Relaxed structures from a DFT study of an O vacancy near the interface of Al2O3 on 4H-SiC(0001)

They can include metastable forms and reference structures, such as a clean host or a free molecule. Learned potentials proposed many of the starting structures, and made any amorphous part.

A periodic cell (Al100C150H8O161Si150, charge -1, net moment 1 μB), relaxed in HSE06:
569
Lattice="10.6706 11.0892 0 -11.5242 11.0892 0 0.2194 0.2714 24.2736" pbc="T T T"
C -3.355 11.873 0.13
C -0.779 3.087 0.237
C -3.792 3.757 0.232
C -4.622 6.657 0.231
C 0.438 8.208 0.205
C -5.524 9.62 0.184
C 7.75 11.915 0.157
C -1.222 14.171 0.228
C -4.241 14.823 0.208
C -7.233 15.524 0.182
C 3.842 15.531 0.182
C -5.076 17.779 0.222
C -0.019 19.295 0.203
C 0.04 0.09 0.299
C 2.219 2.331 0.347
C -7.682 7.509 0.276
C 3.451 7.522 0.297
C -2.422 8.909 0.256
C 5.583 9.691 0.254
C -8.527 10.466 0.267
C 2.587 10.481 0.274
C -0.375 11.178 0.295
C -6.359 12.6 0.327
C 4.74 12.625 0.337
C -2.878 20.002 0.28
C 1.288 5.236 0.366
C -1.642 5.98 0.437
C 1.776 13.426 0.37
C 0.838 16.324 0.361
C -2.088 17.067 0.423
Si -2.492 2.538 0.818
Si -6.37 6.192 0.773
Si 4.739 6.183 0.783
Si -4.21 8.401 0.794
Si 6.868 8.414 0.818
Si -5.05 11.348 0.806
Si 6.057 11.393 0.849
Si -2.942 13.609 0.787
Si 0.463 1.843 0.875
Si -3.371 5.456 0.914
Si 1.71 7.017 0.859
Si -7.192 9.206 0.901
Si 3.92 9.224 0.924
Si -10.241 9.893 0.883
Si 0.873 9.898 0.883
Si -2.103 10.677 0.86
Si 8.987 10.685 0.873
Si 0.017 12.932 0.88
Si -5.932 14.357 0.861
Si 5.171 14.373 0.858
Si -3.832 16.549 0.856
Si 1.253 18.105 0.858
Si 2.644 4.048 0.964
Si -1.183 7.701 0.987
Si -8.048 12.157 0.978
Si 3.055 12.165 0.99
Si 2.191 15.147 0.996
Si -1.635 18.788 0.995
Si -0.389 4.745 1.061
Si -0.842 15.831 1.055
C -2.503 2.533 2.745
C -6.37 6.227 2.711
C 4.729 6.224 2.723
C -4.197 8.439 2.716
C 6.893 8.448 2.738
C -5.063 11.382 2.728
C -2.937 13.61 2.724
C 0.486 1.804 2.776
C 2.611 4.024 2.831
C -3.371 5.477 2.799
C 1.75 6.971 2.772
C -1.218 7.709 2.845
C -7.218 9.203 2.777
C 3.884 9.212 2.796
C -10.195 9.923 2.778
C 0.912 9.927 2.777
C -2.079 10.668 2.758
C 9.011 10.671 2.77
C 6.04 11.407 2.759
C -8.061 12.142 2.827
C 3.039 12.152 2.834
C 0.056 12.896 2.777
C -5.931 14.354 2.764
C 5.169 14.368 2.764
C 2.179 15.118 2.846
C -3.809 16.564 2.768
C 1.311 18.057 2.771
C -0.383 4.745 2.892
C -0.819 15.832 2.886
C -1.655 18.794 2.85
Si -1.232 1.307 3.398
Si -2.103 4.242 3.441
Si -5.086 5.003 3.395
Si 3.042 5.754 3.41
Si -2.94 7.208 3.408
Si 5.177 7.948 3.369
Si -5.919 7.95 3.357
Si -8.921 8.691 3.408
Si 2.183 8.692 3.414
Si -0.8 9.443 3.416
Si -3.787 10.162 3.376
Si 7.307 10.168 3.393
Si -6.762 10.909 3.41
Si 4.339 10.918 3.425
Si -9.777 11.646 3.414
Si 1.322 11.65 3.417
Si -1.664 12.395 3.39
Si -4.641 13.115 3.365
Si 6.461 13.132 3.385
Si -7.624 13.878 3.428
Si 3.477 13.885 3.437
Si -2.546 15.328 3.421
Si -5.514 16.085 3.387
Si 2.61 16.852 3.413
Si -3.379 18.291 3.405
Si -1.236 20.529 3.421
Si 0.911 3.512 3.453
Si 0.061 6.481 3.458
Si 0.472 14.603 3.458
Si -0.377 17.568 3.46
C -1.232 1.304 5.3
C 0.909 3.51 5.333
C -2.094 4.25 5.325
C -5.082 5.002 5.293
C 3.039 5.741 5.307
C 0.056 6.475 5.335
C -2.942 7.214 5.301
C -5.924 7.951 5.269
C 5.171 7.95 5.278
C -8.914 8.687 5.304
C 2.185 8.688 5.307
C -0.8 9.441 5.304
C -3.79 10.163 5.277
C 7.305 10.167 5.291
C -6.775 10.906 5.298
C 4.322 10.912 5.31
C -9.771 11.644 5.305
C 1.328 11.647 5.307
C -1.658 12.393 5.292
C -4.646 13.118 5.275
C 6.451 13.128 5.29
C -7.629 13.866 5.315
C 3.47 13.872 5.321
C 0.48 14.601 5.335
C -2.525 15.336 5.312
C -5.508 16.086 5.288
C 2.612 16.834 5.309
C -0.374 17.562 5.337
C -3.373 18.298 5.301
C -1.232 20.528 5.309
Si 0.477 1.785 5.935
Si 2.616 4.013 5.934
Si -0.378 4.744 5.942
Si -3.372 5.491 5.926
Si -6.352 6.235 5.924
Si 4.746 6.23 5.921
Si 1.762 6.965 5.943
Si -1.232 7.713 5.924
Si -4.223 8.444 5.915
Si 6.873 8.443 5.919
Si -7.203 9.18 5.919
Si 3.895 9.181 5.924
Si 0.907 9.92 5.929
Si -2.088 10.667 5.913
Si 9.008 10.668 5.922
Si -5.068 11.394 5.908
Si 6.029 11.4 5.92
Si -8.06 12.138 5.92
Si 3.038 12.142 5.927
Si 0.049 12.875 5.934
Si -2.95 13.614 5.921
Si 8.15 13.617 5.932
Si -5.916 14.36 5.913
Si 5.181 14.366 5.925
Si 2.188 15.106 5.939
Si -0.812 15.833 5.941
Si -3.802 16.576 5.922
Si 1.332 18.055 5.945
Si -1.665 18.8 5.927
Si 0.477 21.008 5.929
C 0.481 1.78 7.819
C 2.617 4.008 7.82
C -0.379 4.741 7.825
C -3.363 5.495 7.807
C 4.748 6.229 7.811
C 1.76 6.955 7.826
C -1.232 7.713 7.801
C -4.227 8.444 7.803
C 6.87 8.442 7.807
C -7.208 9.181 7.815
C 3.889 9.182 7.818
C 0.911 9.911 7.813
C -2.089 10.665 7.799
C 9.006 10.666 7.808
C -5.077 11.391 7.794
C 6.019 11.393 7.805
C -8.06 12.137 7.803
C 3.038 12.141 7.81
C 0.055 12.872 7.818
C -2.952 13.613 7.811
C 8.145 13.615 7.82
C -5.912 14.363 7.802
C 5.183 14.367 7.812
C 2.188 15.1 7.826
C -0.808 15.831 7.825
C -3.79 16.58 7.805
C 4.32 17.321 7.815
C 1.331 18.045 7.831
C -1.662 18.801 7.806
C 0.481 20.998 7.814
Si -0.814 3.007 8.435
Si -1.658 5.993 8.441
Si 0.475 8.183 8.446
Si -2.52 8.938 8.432
Si 8.575 8.937 8.438
Si -8.488 10.418 8.447
Si -0.373 11.138 8.43
Si -3.382 11.883 8.431
Si 7.713 11.885 8.442
Si -6.347 12.634 8.415
Si 4.75 12.637 8.427
Si -9.331 13.37 8.441
Si 1.766 13.373 8.447
Si -1.241 14.097 8.432
Si -7.196 15.59 8.434
Si 3.9 15.594 8.443
Si -2.087 17.081 8.444
Si -0.801 22.226 8.435
Si 1.33 5.229 8.457
Si -4.639 6.719 8.453
Si 3.465 7.455 8.451
Si -5.5 9.671 8.454
Si 5.596 9.668 8.458
Si 2.611 10.42 8.45
Si -4.211 14.871 8.452
Si 6.885 14.875 8.459
Si 0.9 16.319 8.464
Si -5.066 17.804 8.45
Si 3.037 18.547 8.455
Si 0.045 19.273 8.451
C -0.828 2.99 10.313
C -1.641 6.007 10.311
C -4.634 6.715 10.336
C 3.455 7.448 10.346
C 0.484 8.168 10.338
C -2.523 8.943 10.309
C 8.569 8.942 10.315
C -0.367 11.122 10.311
C -3.402 11.874 10.326
C 7.69 11.877 10.338
C -6.348 12.645 10.286
C 4.75 12.649 10.297
C -9.326 13.374 10.348
C -1.252 14.081 10.311
C -7.194 15.581 10.328
C 3.901 15.586 10.339
C -2.071 17.095 10.317
C -5.062 17.797 10.333
C 0.052 19.258 10.344
C -0.798 22.209 10.318
C 1.327 5.208 10.364
C -5.509 9.666 10.361
C 5.584 9.659 10.362
C -8.491 10.429 10.35
C 2.611 10.431 10.354
C 1.773 13.376 10.358
C -4.2 14.889 10.369
C 6.895 14.896 10.375
C 0.896 16.3 10.374
C 3.027 18.543 10.352
Si 0.475 1.766 10.895
Si 2.628 4.006 10.938
Si -0.413 4.728 10.937
Si 4.762 6.224 10.936
Si 0.909 9.885 10.945
Si -2.095 10.659 10.898
Si 8.996 10.659 10.904
Si -8.036 12.158 10.945
Si 0.048 12.856 10.895
Si -2.965 13.593 10.89
Si 8.127 13.599 10.899
Si -5.901 14.358 10.912
Si 5.196 14.362 10.926
Si -0.845 15.817 10.949
Si 4.336 17.319 10.943
Si -3.314 5.556 11.032
Si 1.752 6.925 10.961
Si -1.239 7.728 10.951
Si -4.221 8.431 10.992
Si 6.871 8.424 10.994
Si -7.217 9.179 10.953
Si 3.876 9.169 10.95
Si -5.117 11.396 10.969
Si 5.974 11.388 10.977
Si 3.064 12.16 10.958
Si 2.199 15.099 10.95
Si -3.744 16.637 11.03
Si 1.323 18.019 10.966
Si -1.672 18.816 10.959
Si 0.479 20.974 10.954
H 0.507 1.719 12.369
H 4.732 6.196 12.426
H 0.07 12.809 12.369
H 4.309 17.294 12.433
O -0.536 4.654 12.517
O -2.009 10.728 12.531
O 9.067 10.728 12.539
O -0.98 15.739 12.531
O 2.79 4.014 12.618
O 1.837 6.877 12.622
O -1.343 7.901 12.604
O -4.178 8.305 12.59
O 6.903 8.286 12.591
O -7.321 9.283 12.6
O 3.753 9.254 12.602
O 0.894 9.681 12.587
O 5.747 11.435 12.605
O -5.331 11.478 12.605
O -7.892 12.248 12.619
O 3.21 12.248 12.635
O -3.074 13.508 12.551
O 8.008 13.539 12.561
O -5.907 14.271 12.583
O 5.185 14.282 12.599
O 2.357 15.108 12.632
O 1.403 17.973 12.628
O -1.785 18.983 12.611
O 0.463 20.771 12.597
O -3.112 5.735 12.655
O -3.552 16.809 12.656
Al -2.979 7.436 13.545
Al -6.844 10.848 13.477
Al 4.25 10.824 13.477
Al -7.489 13.985 13.534
Al 3.596 13.985 13.561
Al -3.436 18.493 13.555
Al -1.723 4.065 13.664
Al 2.032 8.483 13.661
Al -0.913 9.427 13.678
Al -4.617 13.386 13.712
Al -2.165 15.141 13.682
Al 1.569 19.57 13.676
Al -1.391 20.502 13.696
Al -1.951 12.105 13.752
Al 9.131 12.114 13.754
Al 6.48 13.451 13.758
Al 2.566 5.401 13.929
Al 2.122 16.49 13.945
O -0.759 2.587 14.124
O -1.19 13.673 14.146
O -0.607 11.102 14.409
O 10.443 11.084 14.429
O -3.347 3.771 14.588
O -2.379 8.903 14.611
O -8.391 10.105 14.594
O 2.736 10.13 14.591
O -3.56 12.076 14.592
O 7.527 12.111 14.599
O -6.41 12.98 14.607
O 4.714 13.035 14.643
O -3.794 14.813 14.56
O -2.847 19.951 14.62
O 3.943 4.362 14.717
O 2.899 7.062 14.711
O 3.496 15.464 14.744
O 2.435 18.153 14.729
O 0.5 8.779 14.764
O 0.039 19.864 14.778
O 1.279 4.522 14.945
Al -10.037 10.992 14.879
Al 1.102 11.018 14.881
O -9.527 12.704 14.888
O 1.609 12.737 14.882
O -1.306 5.189 15.046
O 0.83 15.612 14.96
Al 0.71 2.772 15.059
O -5.948 10.424 15.12
O 5.16 10.456 15.13
Al 0.287 13.854 15.067
O -1.777 16.244 15.098
O -3.439 6.82 15.234
O -3.903 17.86 15.242
Al -3.103 5.142 15.714
Al -3.615 16.164 15.725
Al -4.418 11.147 15.769
Al 6.691 11.166 15.78
Al 0.164 5.469 15.974
Al -7.287 9.58 16.047
Al -0.296 16.543 15.988
Al 3.838 9.603 16.065
Al -2.92 8.379 16.22
Al -6.8 12.44 16.233
Al -3.386 19.42 16.231
Al 4.319 12.455 16.256
Al -7.088 15.446 16.408
Al 4.002 15.462 16.434
Al 2.854 7.146 16.471
Al 2.391 18.227 16.489
O -0.141 2.402 16.633
O 0.985 6.885 16.586
Al 0.398 8.611 16.593
O -10.541 10.641 16.641
O 0.608 10.65 16.629
O -0.538 13.44 16.649
O 0.53 17.955 16.61
Al -0.064 19.689 16.611
O -5.296 15.412 16.714
O -6.587 7.972 16.818
O 4.535 7.999 16.831
O 2.322 8.865 16.83
O 5.785 15.458 16.766
O -8.806 8.859 16.858
O -3.726 9.99 16.893
O 7.374 9.989 16.884
O -5.137 12.435 16.856
O 5.984 12.466 16.89
O -7.637 11.086 16.997
O 3.488 11.1 17.024
O -7.499 13.831 17.116
O -1.824 19.523 17.137
O 3.255 5.51 17.244
O -1.364 8.46 17.152
O 3.617 13.843 17.155
O -2.184 5.098 17.308
O 2.795 16.599 17.277
O -2.722 16.047 17.354
Al 0.205 0.943 17.56
O 0.375 4.71 17.631
Al -0.156 12.002 17.587
O -0.113 15.771 17.643
O -3.803 7.446 17.713
Al -4.66 13.979 17.663
Al 6.413 14.037 17.7
O -4.255 18.493 17.722
Al -1.044 3.591 17.754
Al -9.176 10.447 17.835
Al -1.495 14.597 17.75
Al 1.948 10.4 17.876
O -2.981 13.615 18.059
O 8.097 13.777 18.096
Al -5.479 7.743 18.194
Al 5.609 7.756 18.234
Al 1.907 5.15 18.425
Al -2.452 6.485 18.369
O 1.448 12.139 18.401
O -9.689 12.174 18.361
Al 1.421 16.231 18.429
Al -3.057 17.394 18.427
O 9.57 11.314 18.494
O 0.635 9.044 18.647
O -1.382 11.168 18.565
Al -8.242 13.172 18.584
Al 2.854 13.182 18.608
O 0.104 20.049 18.649
Al -3.977 10.249 18.685
Al 7.198 10.332 18.672
O -5.561 9.433 18.885
O 5.613 9.475 18.896
Al -1.154 9.068 18.98
Al -1.66 19.927 18.951
O -0.457 2.663 19.231
O 2.385 3.532 19.21
O -0.894 13.66 19.239
O 1.92 14.621 19.22
O 2.776 9.936 19.342
O -8.451 9.973 19.342
O -5.411 14.424 19.269
O -1.264 7.235 19.421
O -6.925 12.195 19.432
Al -2.369 12.475 19.398
Al 8.721 12.61 19.396
O 5.73 14.547 19.366
O -1.822 18.162 19.411
O -5.741 6.432 19.509
O 5.29 6.383 19.461
O -4.137 11.831 19.529
O 6.946 11.929 19.541
O 4.186 12.263 19.495
O -2.868 9.292 19.624
O 8.241 9.304 19.617
O 1.733 6.427 19.685
Al -6.82 10.397 19.674
Al 4.374 10.452 19.683
O 1.236 17.498 19.701
O -2.96 5.514 19.769
Al 1.351 19.469 19.833
Al 1.867 8.374 19.857
O -3.591 16.517 19.861
Al -4.615 5.109 19.953
Al -5.246 16.057 19.976
Al 1.011 2.833 20.134
Al 0.557 13.918 20.151
Al -5.613 13.056 20.437
Al 5.518 13.129 20.457
O -7.689 8.124 20.564
O 3.496 8.095 20.644
Al -1.65 6.292 20.929
O -0.836 9.661 20.995
Al -2.263 17.34 20.988
O -1.315 20.771 21.049
Al 4.474 6.785 21.139
Al -6.678 6.87 21.059
O -10.015 12.441 21.052
O 1.1 12.45 21.059
O 0.663 4.17 21.206
O -1.897 12.186 21.201
O 9.23 12.328 21.196
O 0.181 15.26 21.21
Al 1.534 5.768 21.442
Al -2.555 9.173 21.424
Al 8.476 9.221 21.446
O -6.6 10.295 21.438
Al 1 16.898 21.439
O 1.456 9.039 21.539
O 4.582 10.336 21.452
Al -0.351 11.333 21.51
Al 10.714 11.362 21.501
O 0.946 20.045 21.53
O 3.372 5.401 21.593
O -7.098 13.518 21.568
O 4.005 13.641 21.617
O 2.969 16.555 21.612
O -0.059 6.84 21.723
O -2.804 7.393 21.723
O -5.499 15.67 21.716
O -0.627 17.899 21.742
O -3.4 18.521 21.663
O -4.654 5.157 21.789
O -5.371 7.858 21.846
O -4.315 13.31 21.777
O 6.801 13.478 21.794
O -1.852 4.713 22.032
Al -8.084 9.303 22.043
Al 3.126 9.299 22.043
O -3.828 10.315 21.977
O 7.335 10.532 21.954
O -2.397 15.757 22.033
Al -8.538 12.529 22.139
Al 2.574 12.524 22.141
Al -3.258 11.983 22.388
Al 7.902 12.144 22.409
Al -3.44 3.991 22.539
Al 6.568 7.258 22.532
Al 0.027 8.521 22.509
Al -5.357 9.573 22.49
Al -4.006 14.983 22.504
Al -7.272 15.179 22.505
Al -0.498 19.611 22.511
Al -4.208 6.79 22.574
Al 5.863 9.76 22.567
Al 3.512 15.156 22.62
Al -0.777 15.335 22.745
Al -0.26 4.224 22.75
O -8.373 10.931 23.037
O 2.799 10.953 23.045
O -7.546 8.049 23.135
O -1.727 9.151 23.137
O 2.662 2.806 23.186
O 1.19 5.284 23.239
O 3.671 8.057 23.152
O -11.2 11.421 23.159
O -0.012 11.441 23.158
O 2.19 13.903 23.19
O 0.754 16.365 23.226
O -2.229 20.181 23.157
H -6.167 12.863 23.506
H 4.951 12.882 23.517
H -1.372 6.297 23.623
H -1.807 17.405 23.61
